Relaxed structures from a DFT study of Si at the coincidence interface of Ru(0001) with Al-terminated α-Al2O3(0001)

They can include metastable forms and reference structures, such as a clean host or a free molecule. Learned potentials proposed many of the starting structures, and made any amorphous part.

A periodic cell (Al32O48Ru83Si), relaxed in r2SCAN with the first 28 atoms held:
164
Lattice="8.113 4.684 0 -8.113 4.684 0 0 0 24.559" pbc="T T T"
O 1.325 0.843 20.121
O 0.068 3.117 20.121
O 2.665 3.068 20.121
O -2.732 3.185 20.121
O 5.381 3.185 20.121
O -1.391 5.41 20.121
O 6.722 5.41 20.121
O -3.988 5.459 20.121
O 1.325 5.527 20.121
O 4.125 5.459 20.121
O 0.068 7.801 20.121
O 2.665 7.752 20.121
Al -1.352 2.343 20.735
Al -5.408 4.685 20.735
Al 2.705 4.685 20.735
Al -1.352 7.027 20.735
Ru 0.008 1.559 23.191
Ru 2.704 1.57 23.191
Ru -4.048 3.901 23.191
Ru -1.353 3.912 23.191
Ru 1.346 3.899 23.191
Ru 4.064 3.901 23.191
Ru 6.76 3.912 23.191
Ru -2.71 6.241 23.191
Ru 0.008 6.243 23.191
Ru 5.403 6.241 23.191
Ru 2.704 6.254 23.191
Ru 1.346 8.583 23.191
Ru 0 0.001 0.691
Ru -4.056 2.344 0.691
Ru -1.353 2.343 0.662
Ru 1.352 2.347 0.694
Ru 4.057 2.344 0.691
Ru -5.409 4.685 0.662
Ru -2.705 4.686 0.697
Ru 0.002 4.685 0.69
Ru 2.703 4.684 0.659
Ru 5.41 4.686 0.698
Ru -1.353 7.028 0.662
Ru 1.353 7.028 0.697
Ru -2.706 1.564 2.813
Ru -0.002 1.563 2.81
Ru 2.704 1.565 2.81
Ru -4.058 3.904 2.814
Ru -1.353 3.904 2.811
Ru 1.349 3.905 2.829
Ru 4.054 3.903 2.81
Ru 6.76 3.906 2.814
Ru -2.708 6.248 2.813
Ru 0 6.247 2.811
Ru 2.701 6.248 2.811
Ru 1.349 8.588 2.813
Ru -0.002 0 4.947
Ru -4.055 2.347 4.946
Ru -5.409 4.684 4.949
Ru -1.355 7.032 4.949
Ru -1.354 2.344 4.957
Ru 1.351 2.343 4.956
Ru 4.056 2.346 4.956
Ru -2.709 4.688 4.955
Ru -0.004 4.689 4.952
Ru 2.704 4.688 4.95
Ru 5.411 4.688 4.955
Ru 1.352 7.031 4.963
Ru -2.708 1.567 7.104
Ru -0.02 1.554 7.075
Ru -6.766 3.908 7.104
Ru -4.061 3.904 7.093
Ru -1.369 3.895 7.077
Ru 1.345 3.91 7.087
Ru 4.069 3.894 7.075
Ru 6.76 3.909 7.093
Ru -5.392 6.243 7.074
Ru -2.71 6.25 7.1
Ru 0.001 6.265 7.075
Ru 2.703 6.268 7.075
Ru -4.06 2.349 9.25
Ru -1.346 2.348 9.24
Ru 1.35 2.335 9.15
Ru 4.05 2.349 9.248
Ru -5.412 4.691 9.233
Ru -2.711 4.688 9.228
Ru -0.021 4.7 9.171
Ru 2.714 4.695 9.151
Ru 5.406 4.69 9.232
Ru -1.355 7.035 9.23
Ru 1.353 7.023 9.238
Ru -0.004 0.006 9.25
Si 1.365 3.902 11.071
Ru -2.641 1.533 11.286
Ru 2.639 1.565 11.286
Ru 0.027 1.666 11.295
Ru -1.4 3.884 11.29
Ru 6.686 3.881 11.285
Ru -4.064 3.985 11.286
Ru 4.039 3.961 11.287
Ru -2.655 6.216 11.279
Ru 2.628 6.181 11.294
Ru 0.006 6.297 11.29
Ru 1.409 8.543 11.287
Al 0.002 0.002 13.272
Al 4.054 2.342 13.292
Al 0.039 4.658 13.268
Al 4.054 7.022 13.274
O 2.574 1.529 13.586
O 0.035 1.687 13.591
O -1.463 3.87 13.582
O 6.637 3.864 13.579
O -4.024 4.029 13.579
O 4.083 4.031 13.591
O -2.607 6.152 13.576
O 2.579 6.202 13.595
O 5.506 6.153 13.575
O 0.039 6.354 13.583
O 1.448 8.492 13.58
O 1.422 3.808 13.733
Al -1.35 2.341 14.574
Al -5.408 4.687 14.57
Al 2.704 4.681 14.603
Al -1.344 7.019 14.566
Al -2.698 4.683 14.83
Al 5.411 4.68 14.835
Al 1.357 7.02 14.843
Al 1.353 2.355 14.868
O -1.34 0.869 15.736
O -2.631 3.065 15.732
O -5.393 3.222 15.74
O -6.679 5.406 15.747
O -4.14 5.43 15.735
O 3.979 5.429 15.745
O -1.336 5.559 15.741
O -2.621 7.744 15.738
O -0.085 7.769 15.735
O -0.106 3.068 15.78
O 2.731 3.217 15.781
O 1.445 5.425 15.785
Al -4.051 2.343 16.696
Al 0.003 4.686 16.702
Al -4.048 7.024 16.704
Al 0 9.366 16.696
Al -1.343 2.346 17.19
Al -5.408 4.683 17.188
Al 2.706 4.682 17.202
Al -1.35 7.025 17.186
O -4.032 3.795 17.947
O 6.847 3.975 17.947
O -2.807 6.282 17.95
O 5.309 6.285 17.948
O 1.247 8.621 17.948
O 0.024 1.446 17.954
O 2.793 1.631 17.955
O 4.085 3.795 17.959
O 1.246 3.939 17.96
O -1.269 3.981 17.955
O 0.02 6.137 17.954
O 2.797 6.321 17.957
Al 1.353 2.341 19.023
Al -2.703 4.684 19.021
Al 5.411 4.685 19.021
Al 1.353 7.026 19.021
Al 0.001 0 19.276
Al -4.056 2.343 19.276
Al 4.057 2.343 19.279
Al 0 4.685 19.279

A periodic cell (Al32O48Ru83Si), relaxed in r2SCAN with the first 28 atoms held:
164
Lattice="8.113 4.684 0 -8.113 4.684 0 0 0 24.559" pbc="T T T"
O 1.325 0.843 20.121
O 0.068 3.117 20.121
O 2.665 3.068 20.121
O -2.732 3.185 20.121
O 5.381 3.185 20.121
O -1.391 5.41 20.121
O 6.722 5.41 20.121
O -3.988 5.459 20.121
O 1.325 5.527 20.121
O 4.125 5.459 20.121
O 0.068 7.801 20.121
O 2.665 7.752 20.121
Al -1.352 2.343 20.735
Al -5.408 4.685 20.735
Al 2.705 4.685 20.735
Al -1.352 7.027 20.735
Ru 0.008 1.559 23.191
Ru 2.704 1.57 23.191
Ru -4.048 3.901 23.191
Ru -1.353 3.912 23.191
Ru 1.346 3.899 23.191
Ru 4.064 3.901 23.191
Ru 6.76 3.912 23.191
Ru -2.71 6.241 23.191
Ru 0.008 6.243 23.191
Ru 5.403 6.241 23.191
Ru 2.704 6.254 23.191
Ru 1.346 8.583 23.191
Ru 0.002 0.001 0.692
Ru -4.055 2.343 0.696
Ru -1.35 2.344 0.662
Ru 1.354 2.343 0.708
Ru 4.056 2.344 0.692
Ru -5.409 4.686 0.661
Ru -2.701 4.684 0.7
Ru 0.001 4.684 0.692
Ru 2.705 4.684 0.661
Ru 5.408 4.684 0.7
Ru -1.351 7.027 0.667
Ru 1.353 7.029 0.7
Ru -2.705 1.562 2.815
Ru 0.001 1.56 2.823
Ru 2.704 1.563 2.823
Ru -6.763 3.907 2.825
Ru -4.057 3.903 2.815
Ru -1.349 3.903 2.825
Ru 1.35 3.903 2.823
Ru 4.054 3.901 2.824
Ru 6.761 3.906 2.815
Ru -2.707 6.245 2.815
Ru 0.001 6.244 2.816
Ru 2.704 6.246 2.815
Ru -4.057 2.342 4.949
Ru -1.354 2.342 4.955
Ru 1.353 2.343 4.991
Ru -5.407 4.684 4.955
Ru -2.705 4.685 4.961
Ru 0 4.686 4.955
Ru 2.704 4.686 4.955
Ru 5.41 4.685 4.96
Ru 8.111 4.683 4.955
Ru -4.054 7.025 4.955
Ru -1.352 7.027 4.952
Ru 1.353 7.026 4.961
Ru 0.016 1.566 7.098
Ru 2.692 1.573 7.098
Ru -4.055 3.902 7.095
Ru -1.359 3.91 7.09
Ru 1.348 3.887 7.098
Ru 4.065 3.906 7.09
Ru 6.758 3.905 7.096
Ru -2.706 6.243 7.096
Ru 0.002 6.246 7.095
Ru 2.703 6.248 7.095
Ru 5.405 6.244 7.096
Ru 1.35 8.579 7.09
Ru -4.057 2.342 9.245
Ru -1.354 2.362 9.223
Ru 4.058 2.364 9.24
Ru -5.424 4.674 9.223
Ru -2.706 4.685 9.225
Ru -0.02 4.674 9.239
Ru 2.722 4.677 9.223
Ru 5.41 4.687 9.226
Ru -1.352 7.026 9.23
Ru 1.354 7.025 9.225
Ru 0.017 9.355 9.239
Si 1.351 2.341 9.285
Ru -2.639 1.528 11.274
Ru 2.663 1.543 11.268
Ru 0.005 1.607 11.266
Ru -1.412 3.873 11.284
Ru 1.39 3.878 11.266
Ru 6.703 3.876 11.275
Ru -4.059 3.978 11.274
Ru 4.06 3.972 11.284
Ru -2.651 6.21 11.274
Ru 2.643 6.208 11.275
Ru 0.007 6.308 11.272
Ru 1.41 8.552 11.284
Al -0.003 0.017 13.27
Al -4.056 2.343 13.27
Al 0.017 4.68 13.27
Al -4.068 7.015 13.27
O 2.569 1.53 13.606
O 0.042 1.696 13.605
O 1.448 3.802 13.606
O -1.472 3.872 13.578
O 6.638 3.87 13.582
O -4.026 4.032 13.586
O 4.09 4.025 13.578
O -2.613 6.156 13.582
O 2.58 6.208 13.585
O 5.505 6.157 13.585
O 0.034 6.369 13.582
O 1.441 8.499 13.578
Al -1.349 2.345 14.573
Al -5.411 4.686 14.573
Al 2.706 4.681 14.573
Al -1.351 7.027 14.566
Al 1.353 2.343 14.843
Al -2.705 4.686 14.833
Al 5.411 4.685 14.833
Al 1.352 7.025 14.833
O -1.341 0.877 15.744
O -2.627 3.067 15.739
O -5.398 3.218 15.739
O -4.144 5.426 15.744
O 1.431 5.409 15.744
O 3.971 5.427 15.739
O -1.34 5.562 15.74
O -2.625 7.749 15.74
O -0.089 7.768 15.74
O -0.092 3.085 15.753
O 2.718 3.222 15.753
O -6.681 5.404 15.753
Al -0.001 -0.001 16.697
Al -4.056 2.343 16.694
Al 0 4.686 16.697
Al -4.054 7.026 16.697
Al -1.349 2.344 17.187
Al -5.41 4.686 17.187
Al 2.705 4.682 17.187
Al -1.352 7.027 17.184
O -4.036 3.794 17.948
O 6.846 3.977 17.949
O 0.021 6.136 17.949
O -2.809 6.283 17.949
O 2.791 6.319 17.948
O 5.304 6.284 17.948
O 0.022 1.451 17.952
O 2.791 1.636 17.952
O 4.08 3.794 17.951
O 1.246 3.941 17.952
O -1.268 3.979 17.951
O 1.246 8.623 17.951
Al 1.353 2.343 19.021
Al -2.704 4.685 19.02
Al 5.41 4.685 19.02
Al 1.353 7.026 19.02
Al 0.001 0.001 19.276
Al -4.056 2.343 19.275
Al 4.057 2.343 19.276
Al 0 4.685 19.276

A periodic cell (Al32O48Ru83Si), relaxed in r2SCAN with the first 28 atoms held:
164
Lattice="8.113 4.684 0 -8.113 4.684 0 0 0 24.559" pbc="T T T"
O 1.325 0.843 20.121
O 0.068 3.117 20.121
O 2.665 3.068 20.121
O -2.732 3.185 20.121
O 5.381 3.185 20.121
O -1.391 5.41 20.121
O 6.722 5.41 20.121
O -3.988 5.459 20.121
O 1.325 5.527 20.121
O 4.125 5.459 20.121
O 0.068 7.801 20.121
O 2.665 7.752 20.121
Al -1.352 2.343 20.735
Al -5.408 4.685 20.735
Al 2.705 4.685 20.735
Al -1.352 7.027 20.735
Ru 0.008 1.559 23.191
Ru 2.704 1.57 23.191
Ru -4.048 3.901 23.191
Ru -1.353 3.912 23.191
Ru 1.346 3.899 23.191
Ru 4.064 3.901 23.191
Ru 6.76 3.912 23.191
Ru -2.71 6.241 23.191
Ru 0.008 6.243 23.191
Ru 5.403 6.241 23.191
Ru 2.704 6.254 23.191
Ru 1.346 8.583 23.191
Ru 0 0.001 0.692
Ru -4.055 2.344 0.692
Ru -1.351 2.343 0.668
Ru 1.352 2.344 0.698
Ru 4.058 2.343 0.696
Ru -5.406 4.684 0.664
Ru -2.704 4.684 0.698
Ru 0.001 4.684 0.692
Ru 2.703 4.684 0.664
Ru 5.411 4.685 0.698
Ru -1.352 7.029 0.664
Ru 1.353 7.027 0.702
Ru -2.705 1.562 2.822
Ru -0.001 1.561 2.822
Ru 2.703 1.563 2.815
Ru -4.053 3.901 2.825
Ru -1.353 3.903 2.822
Ru 1.348 3.901 2.825
Ru 4.058 3.902 2.815
Ru 6.76 3.908 2.825
Ru -2.706 6.245 2.815
Ru 0 6.244 2.815
Ru 2.705 6.247 2.816
Ru 1.35 8.588 2.816
Ru 4.056 2.342 4.949
Ru -1.352 2.342 4.987
Ru 1.354 2.341 4.961
Ru -8.111 4.683 4.955
Ru -5.409 4.685 4.955
Ru -2.704 4.686 4.961
Ru -0.001 4.686 4.955
Ru 2.705 4.684 4.954
Ru 5.406 4.683 4.961
Ru -1.352 7.026 4.955
Ru 1.352 7.026 4.957
Ru 4.054 7.025 4.955
Ru -2.692 1.573 7.098
Ru -0.017 1.567 7.099
Ru -6.76 3.905 7.095
Ru -4.066 3.906 7.089
Ru -1.35 3.886 7.098
Ru 1.359 3.91 7.09
Ru 4.052 3.901 7.095
Ru -5.407 6.243 7.095
Ru -2.705 6.249 7.095
Ru -0.004 6.246 7.095
Ru 2.703 6.242 7.095
Ru -1.35 8.578 7.089
Ru 4.056 2.342 9.245
Ru -4.06 2.363 9.238
Ru 1.355 2.361 9.222
Ru -5.409 4.686 9.227
Ru -2.722 4.676 9.222
Ru 0.019 4.675 9.239
Ru 2.706 4.684 9.228
Ru 5.423 4.672 9.221
Ru -1.353 7.025 9.227
Ru 1.352 7.027 9.229
Ru -0.018 9.356 9.239
Si -1.354 2.342 9.292
Ru 2.637 1.533 11.275
Ru 0.005 1.607 11.267
Ru -1.393 3.885 11.268
Ru 1.407 3.865 11.284
Ru 6.7 3.876 11.284
Ru -4.05 3.971 11.284
Ru 4.066 3.976 11.274
Ru -2.646 6.201 11.274
Ru 2.647 6.216 11.275
Ru 5.446 6.22 11.266
Ru 0.002 6.31 11.274
Ru 1.405 8.556 11.272
Al 0.004 0.017 13.271
Al 4.057 2.343 13.269
Al -0.015 4.68 13.271
Al 4.069 7.015 13.27
O 2.578 1.529 13.587
O 0.029 1.697 13.604
O 1.443 3.817 13.577
O -1.483 3.861 13.604
O 6.641 3.869 13.577
O -4.026 4.025 13.577
O 4.092 4.031 13.587
O -2.612 6.152 13.587
O 2.582 6.213 13.582
O 5.512 6.154 13.604
O 0.033 6.369 13.582
O 1.443 8.499 13.582
Al -1.352 2.343 14.585
Al -5.408 4.684 14.569
Al 2.704 4.685 14.569
Al -1.351 7.027 14.569
Al 1.349 2.342 14.837
Al -2.702 4.682 14.837
Al 5.411 4.688 14.837
Al 1.353 7.027 14.83
O -5.397 3.219 15.739
O 2.715 3.22 15.74
O -6.681 5.406 15.744
O -4.144 5.426 15.74
O 1.43 5.408 15.739
O 3.966 5.426 15.744
O -1.34 5.564 15.744
O -2.625 7.751 15.739
O -0.088 7.769 15.739
O -1.341 0.876 15.753
O -2.627 3.067 15.753
O -0.086 3.085 15.753
Al 0.001 0 16.697
Al -4.057 2.343 16.697
Al 4.057 2.343 16.693
Al 0.001 4.686 16.697
Al -1.352 2.343 17.193
Al -5.409 4.685 17.185
Al 2.705 4.685 17.185
Al -1.351 7.026 17.185
O 2.79 1.636 17.948
O 4.079 3.793 17.948
O 0.022 6.136 17.949
O -2.81 6.283 17.948
O 2.789 6.32 17.949
O 1.247 8.624 17.949
O 0.023 1.451 17.953
O -4.036 3.795 17.95
O 1.248 3.942 17.95
O -1.267 3.979 17.953
O 6.847 3.976 17.95
O 5.302 6.282 17.953
Al 1.353 2.343 19.02
Al -2.704 4.685 19.02
Al 5.409 4.684 19.02
Al 1.353 7.027 19.02
Al 0.001 0.001 19.276
Al -4.056 2.343 19.276
Al 4.057 2.343 19.275
Al 0.001 4.685 19.276

A periodic cell (Al32O48Ru83Si), relaxed in r2SCAN with the first 28 atoms held:
164
Lattice="8.113 4.684 0 -8.113 4.684 0 0 0 24.559" pbc="T T T"
O 1.325 0.843 20.121
O 0.068 3.117 20.121
O 2.665 3.068 20.121
O -2.732 3.185 20.121
O 5.381 3.185 20.121
O -1.391 5.41 20.121
O 6.722 5.41 20.121
O -3.988 5.459 20.121
O 1.325 5.527 20.121
O 4.125 5.459 20.121
O 0.068 7.801 20.121
O 2.665 7.752 20.121
Al -1.352 2.343 20.735
Al -5.408 4.685 20.735
Al 2.705 4.685 20.735
Al -1.352 7.027 20.735
Ru 0.008 1.559 23.191
Ru 2.704 1.57 23.191
Ru -4.048 3.901 23.191
Ru -1.353 3.912 23.191
Ru 1.346 3.899 23.191
Ru 4.064 3.901 23.191
Ru 6.76 3.912 23.191
Ru -2.71 6.241 23.191
Ru 0.008 6.243 23.191
Ru 5.403 6.241 23.191
Ru 2.704 6.254 23.191
Ru 1.346 8.583 23.191
Ru 0.001 0.001 0.704
Ru -4.053 2.342 0.695
Ru -1.351 2.341 0.662
Ru 1.353 2.341 0.698
Ru 4.056 2.342 0.694
Ru -5.41 4.685 0.662
Ru -2.703 4.685 0.704
Ru 0.001 4.687 0.695
Ru 2.705 4.685 0.668
Ru 5.41 4.686 0.698
Ru -1.35 7.027 0.662
Ru 1.352 7.027 0.698
Ru 0.001 1.56 2.825
Ru 2.701 1.561 2.827
Ru -4.058 3.902 2.816
Ru -1.352 3.903 2.817
Ru 1.349 3.902 2.816
Ru 4.058 3.902 2.816
Ru 6.76 3.905 2.825
Ru -2.705 6.246 2.816
Ru 0.001 6.248 2.827
Ru 2.704 6.248 2.817
Ru 5.41 6.243 2.827
Ru 1.35 8.586 2.825
Ru 0 0 4.988
Ru -4.056 2.342 4.956
Ru -1.35 2.344 4.957
Ru 1.35 2.345 4.964
Ru 4.056 2.341 4.955
Ru -5.408 4.681 4.958
Ru -2.705 4.684 4.958
Ru 0 4.684 4.956
Ru 2.704 4.684 4.953
Ru 5.407 4.681 4.964
Ru -1.355 7.026 4.958
Ru 1.355 7.027 4.963
Ru 0 1.535 7.104
Ru -2.715 1.568 7.091
Ru 2.714 1.567 7.091
Ru -4.055 3.896 7.096
Ru -1.349 3.908 7.096
Ru 1.347 3.909 7.096
Ru 4.052 3.896 7.096
Ru 6.781 3.916 7.103
Ru -2.713 6.246 7.096
Ru -0.001 6.232 7.091
Ru 2.711 6.245 7.096
Ru 1.329 8.599 7.104
Ru -4.058 2.342 9.243
Ru -1.369 2.336 9.225
Ru 1.37 2.337 9.224
Ru 4.058 2.342 9.244
Ru -5.405 4.701 9.225
Ru -2.704 4.684 9.23
Ru -0.001 4.682 9.243
Ru 2.704 4.684 9.232
Ru 5.405 4.702 9.223
Ru -1.339 7.014 9.224
Ru 1.338 7.014 9.224
Si 8.112 4.684 9.395
Ru 2.637 1.527 11.289
Ru 0.003 1.653 11.295
Ru -1.408 3.87 11.274
Ru 1.404 3.864 11.274
Ru 6.679 3.86 11.295
Ru -4.057 3.968 11.273
Ru 4.065 3.969 11.274
Ru -2.647 6.213 11.273
Ru 2.643 6.22 11.275
Ru 5.472 6.204 11.288
Ru 0.004 6.32 11.288
Ru 1.43 8.538 11.295
Al 0 0 13.235
Al -4.058 2.344 13.273
Al 4.059 2.343 13.273
Al 0 4.681 13.273
O 2.579 1.526 13.58
O 0.034 1.681 13.592
O 1.446 3.81 13.586
O -1.478 3.866 13.585
O 6.641 3.873 13.592
O -4.025 4.031 13.585
O 4.091 4.031 13.586
O -2.609 6.154 13.585
O 2.577 6.211 13.586
O 5.502 6.154 13.581
O 0.032 6.372 13.581
O 1.439 8.498 13.592
Al -1.35 2.34 14.572
Al -5.411 4.684 14.572
Al 2.705 4.684 14.571
Al -1.351 7.028 14.572
Al 1.351 2.34 14.836
Al -2.704 4.684 14.834
Al 5.412 4.683 14.836
Al 1.351 7.029 14.836
O -1.343 0.879 15.747
O -2.628 3.064 15.74
O -0.089 3.084 15.742
O -5.397 3.219 15.742
O 2.716 3.218 15.741
O -6.679 5.408 15.747
O -4.145 5.428 15.74
O 1.429 5.407 15.741
O 3.968 5.427 15.741
O -1.34 5.56 15.74
O -2.626 7.749 15.742
O -0.089 7.765 15.747
Al 0.001 0 16.694
Al -4.056 2.343 16.696
Al 4.058 2.342 16.696
Al 0 4.684 16.696
Al -1.352 2.341 17.188
Al -5.409 4.686 17.188
Al 2.705 4.684 17.187
Al -1.35 7.027 17.188
O 0.022 1.452 17.95
O -4.035 3.794 17.949
O 4.079 3.794 17.949
O 1.247 3.94 17.948
O -1.267 3.977 17.948
O 6.846 3.978 17.95
O -2.809 6.282 17.948
O 2.789 6.319 17.949
O 5.302 6.283 17.95
O 1.246 8.624 17.95
O 2.79 1.636 17.95
O 0.022 6.135 17.95
Al 1.353 2.343 19.021
Al -2.704 4.685 19.02
Al 5.409 4.684 19.021
Al 1.353 7.027 19.021
Al 0.001 0.001 19.276
Al -4.056 2.343 19.276
Al 4.057 2.343 19.276
Al 0.001 4.685 19.276

A periodic cell (Al32O48Ru84Si), relaxed in r2SCAN with the first 28 atoms held:
165
Lattice="8.113 4.684 0 -8.113 4.684 0 0 0 24.559" pbc="T T T"
O 1.325 0.843 20.121
O 0.068 3.117 20.121
O 2.665 3.068 20.121
O -2.732 3.185 20.121
O 5.381 3.185 20.121
O -1.391 5.41 20.121
O 6.722 5.41 20.121
O -3.988 5.459 20.121
O 1.325 5.527 20.121
O 4.125 5.459 20.121
O 0.068 7.801 20.121
O 2.665 7.752 20.121
Al -1.352 2.343 20.735
Al -5.408 4.685 20.735
Al 2.705 4.685 20.735
Al -1.352 7.027 20.735
Ru 0.008 1.559 23.191
Ru 2.704 1.57 23.191
Ru -4.048 3.901 23.191
Ru -1.353 3.912 23.191
Ru 1.346 3.899 23.191
Ru 4.064 3.901 23.191
Ru 6.76 3.912 23.191
Ru -2.71 6.241 23.191
Ru 0.008 6.243 23.191
Ru 5.403 6.241 23.191
Ru 2.704 6.254 23.191
Ru 1.346 8.583 23.191
Ru -1.351 2.343 0.643
Ru -5.408 4.684 0.643
Ru 2.705 4.684 0.643
Ru -1.351 7.026 0.642
Ru 0.001 0 0.67
Ru -4.055 2.342 0.669
Ru 1.353 2.342 0.673
Ru 4.058 2.343 0.67
Ru -2.704 4.685 0.674
Ru 0.001 4.684 0.67
Ru 5.41 4.684 0.674
Ru 1.353 7.025 0.674
Ru 0.002 1.56 2.774
Ru 2.703 1.562 2.774
Ru -6.762 3.904 2.768
Ru -4.056 3.902 2.769
Ru -1.351 3.903 2.769
Ru 1.351 3.901 2.774
Ru 4.055 3.901 2.768
Ru 6.76 3.903 2.77
Ru -2.705 6.244 2.77
Ru 0 6.244 2.77
Ru 2.704 6.245 2.769
Ru 5.408 6.244 2.769
Ru -1.354 2.343 4.888
Ru 1.353 2.341 4.905
Ru 4.058 2.344 4.89
Ru -5.409 4.68 4.888
Ru -2.708 4.684 4.887
Ru -0.004 4.682 4.891
Ru 2.708 4.684 4.888
Ru 5.412 4.686 4.886
Ru -1.352 7.025 4.885
Ru 1.354 7.021 4.887
Ru 4.057 7.025 4.884
Ru 0.003 9.363 4.89
Ru -0.018 1.548 6.998
Ru -4.047 3.893 7.008
Ru -1.362 3.907 6.996
Ru 1.352 3.923 6.998
Ru 4.066 3.908 6.996
Ru -5.39 6.233 6.998
Ru -2.696 6.239 7.005
Ru 5.397 6.24 7.008
Ru 0 6.254 7.005
Ru 2.707 6.256 7.008
Ru -1.361 8.581 7.005
Ru 1.352 8.575 6.997
Ru 1.353 2.341 9.035
Ru -1.376 2.359 9.086
Ru 4.093 2.365 9.102
Ru -5.412 4.652 9.086
Ru -2.72 4.682 9.137
Ru -0.039 4.701 9.102
Ru 2.734 4.695 9.086
Ru 5.417 4.697 9.138
Ru -1.351 7.024 9.129
Ru 1.362 7.011 9.137
Ru 0.003 9.322 9.103
Ru 4.057 7.024 9.161
Ru 0.006 1.531 11.052
Ru 2.726 1.579 11.053
Ru 1.325 3.91 11.052
Ru -2.622 1.535 11.205
Ru -6.71 3.88 11.183
Ru -1.395 3.868 11.183
Ru 6.7 3.883 11.195
Ru -4.075 3.985 11.204
Ru 4.05 3.956 11.184
Ru -2.658 6.2 11.194
Ru 2.643 6.186 11.204
Ru 0.015 6.307 11.193
Si 1.353 2.341 12.828
Al -0.026 0.02 13.179
Al -4.056 2.341 13.221
Al 0.033 4.696 13.179
Al -4.06 6.992 13.179
O -6.693 3.865 13.64
O -1.417 3.864 13.639
O 6.637 3.879 13.598
O -4.049 4.037 13.602
O 4.057 3.98 13.64
O -2.62 6.149 13.599
O 2.586 6.184 13.602
O 5.522 6.172 13.602
O 0.042 6.364 13.599
O 0.166 1.646 13.902
O 2.549 1.661 13.902
O 1.344 3.717 13.902
Al -1.374 2.359 14.649
Al -5.412 4.655 14.649
Al 2.732 4.694 14.649
Al -1.351 7.026 14.569
Al -2.7 4.692 14.836
Al 5.415 4.677 14.836
Al 1.344 7.024 14.836
Al 1.353 2.342 15.408
O -1.349 0.875 15.782
O -2.642 3.083 15.77
O -5.404 3.196 15.77
O -4.139 5.419 15.782
O 1.434 5.415 15.782
O 3.992 5.431 15.77
O -1.347 5.571 15.769
O -2.614 7.75 15.768
O -0.094 7.757 15.768
O -0.155 3.087 15.926
O 2.753 3.275 15.926
O -6.652 5.347 15.926
Al -4.056 2.342 16.705
Al -0.015 4.736 16.741
Al -4.003 7.014 16.741
Al -0.036 9.329 16.741
Al -1.351 7.026 17.185
Al -1.361 2.358 17.257
Al -5.417 4.668 17.257
Al 2.724 4.685 17.257
O 0.019 1.445 17.984
O 2.797 1.636 17.984
O -4.033 3.789 17.973
O 4.104 3.796 17.998
O 1.242 3.946 17.984
O -1.281 3.998 17.998
O 6.84 3.968 17.971
O 0.017 6.145 17.971
O -2.799 6.282 17.971
O 2.793 6.323 17.973
O 5.298 6.283 17.973
O 1.236 8.601 17.998
Al -2.703 4.687 19.036
Al 5.411 4.683 19.036
Al 1.351 7.026 19.036
Al 1.353 2.343 19.051
Al -4.056 2.343 19.285
Al 4.059 2.346 19.294
Al -0.004 4.685 19.294
Al 0.003 9.365 19.294
